Relaxed surfaces of ZrIrPr2 (P4/nmm)

Miller indices refer to the conventional cell with roughly a = 4.5 Å, c = 10.8 Å. A slab's termination, or an adsorbate's site, needn't be the most stable one. Unless it was free, the lattice is the bulk crystal's, which may come from another functional.

A (001) slab (2 Ir, 4 Pr and 2 Zr atoms), relaxed in r2SCAN:
8
Lattice="4.6092 0 0 0 4.6092 0 0 0 24.1247" pbc="T T F"
Pr 2.305 0 7.843
Pr 0 2.305 9.545
Ir 2.305 0 10.68
Zr 0 0 12.062
Zr 2.305 2.305 12.062
Ir 0 2.305 13.444
Pr 2.305 0 14.58
Pr 0 2.305 16.282

A (001) slab with IrZr beyond the crystal's formula (4 Ir, 6 Pr and 4 Zr atoms), relaxed in r2SCAN:
14
Lattice="4.6092 0 0 0 4.6092 0 0 0 31.2752" pbc="T T F"
Pr 0 2.305 7.81
Ir 2.305 0 8.936
Zr 0 0 10.312
Zr 2.305 2.305 10.312
Ir 0 2.305 11.711
Pr 2.305 0 12.882
Pr 0 2.305 14.617
Pr 2.305 0 16.659
Pr 0 2.305 18.393
Ir 2.305 0 19.564
Zr 0 0 20.963
Zr 2.305 2.305 20.963
Ir 0 2.305 22.339
Pr 2.305 0 23.465

A (001) slab with Pr2Zr2 beyond the crystal's formula (6 Ir, 14 Pr and 8 Zr atoms), relaxed in r2SCAN:
28
Lattice="4.6092 0 0 0 9.2184 0 0 0 34.757" pbc="T T F"
Pr 0 2.31 9.454
Pr 2.305 5.15 9.518
Pr 2.305 8.694 9.519
Ir 0 6.918 10.817
Zr 2.305 2.309 11.747
Zr 0 0.078 12.029
Zr 0 4.541 12.029
Zr 2.305 6.921 12.313
Ir 2.305 0.153 13.446
Ir 2.305 4.478 13.451
Pr 0 2.31 14.54
Pr 0 6.908 14.662
Pr 2.305 4.661 16.339
Pr 2.305 9.157 16.348
Pr 0 2.253 18.418
Pr 0 6.975 18.409
Pr 2.305 0.005 20.095
Pr 2.305 4.604 20.217
Ir 0 2.436 21.307
Ir 0 6.761 21.311
Zr 0 9.211 22.444
Zr 2.305 2.373 22.729
Zr 2.305 6.836 22.728
Zr 0 4.604 23.01
Ir 2.305 9.214 23.94
Pr 0 1.764 25.239
Pr 0 7.438 25.239
Pr 2.305 4.604 25.303

A (001) slab with Pr2 beyond the crystal's formula (2 Ir, 6 Pr and 2 Zr atoms), relaxed in r2SCAN:
10
Lattice="4.6092 0 0 0 4.6092 0 0 0 28.2601" pbc="T T F"
Pr 0 2.305 7.907
Pr 2.305 0 9.862
Pr 0 2.305 11.557
Ir 2.305 0 12.745
Zr 0 0 14.13
Zr 2.305 2.305 14.13
Ir 0 2.305 15.515
Pr 2.305 0 16.704
Pr 0 2.305 18.399
Pr 2.305 0 20.353

A (001) slab with Pr2 beyond the crystal's formula (4 Ir, 10 Pr and 4 Zr atoms), relaxed in r2SCAN:
18
Lattice="4.6092 0 0 0 9.2184 0 0 0 28.2601" pbc="T T F"
Pr 2.305 9.209 8.132
Pr 0 2.358 9.869
Pr 0 6.853 9.867
Pr 2.305 9.207 11.548
Pr 2.305 4.623 11.654
Ir 0 2.314 12.74
Ir 0 6.896 12.748
Zr 2.305 2.3 14.116
Zr 0 4.614 14.144
Zr 0 9.211 14.105
Zr 2.305 6.921 14.155
Ir 2.305 0.018 15.512
Ir 2.305 4.6 15.52
Pr 0 2.291 16.606
Pr 0 6.925 16.712
Pr 2.305 0.061 18.393
Pr 2.305 4.555 18.391
Pr 0 6.923 20.128

A (001) slab with Pr6 beyond the crystal's formula (2 Ir, 10 Pr and 2 Zr atoms), relaxed in r2SCAN:
14
Lattice="4.6092 0 0 0 4.6092 0 0 0 34.0267" pbc="T T F"
Pr 0 2.305 7.12
Pr 2.305 0 8.967
Pr 0 2.305 10.694
Pr 2.305 0 12.739
Pr 0 2.305 14.44
Ir 2.305 0 15.626
Zr 0 0 17.013
Zr 2.305 2.305 17.013
Ir 0 2.305 18.4
Pr 2.305 0 19.586
Pr 0 2.305 21.288
Pr 2.305 0 23.332
Pr 0 2.305 25.06
Pr 2.305 0 26.907
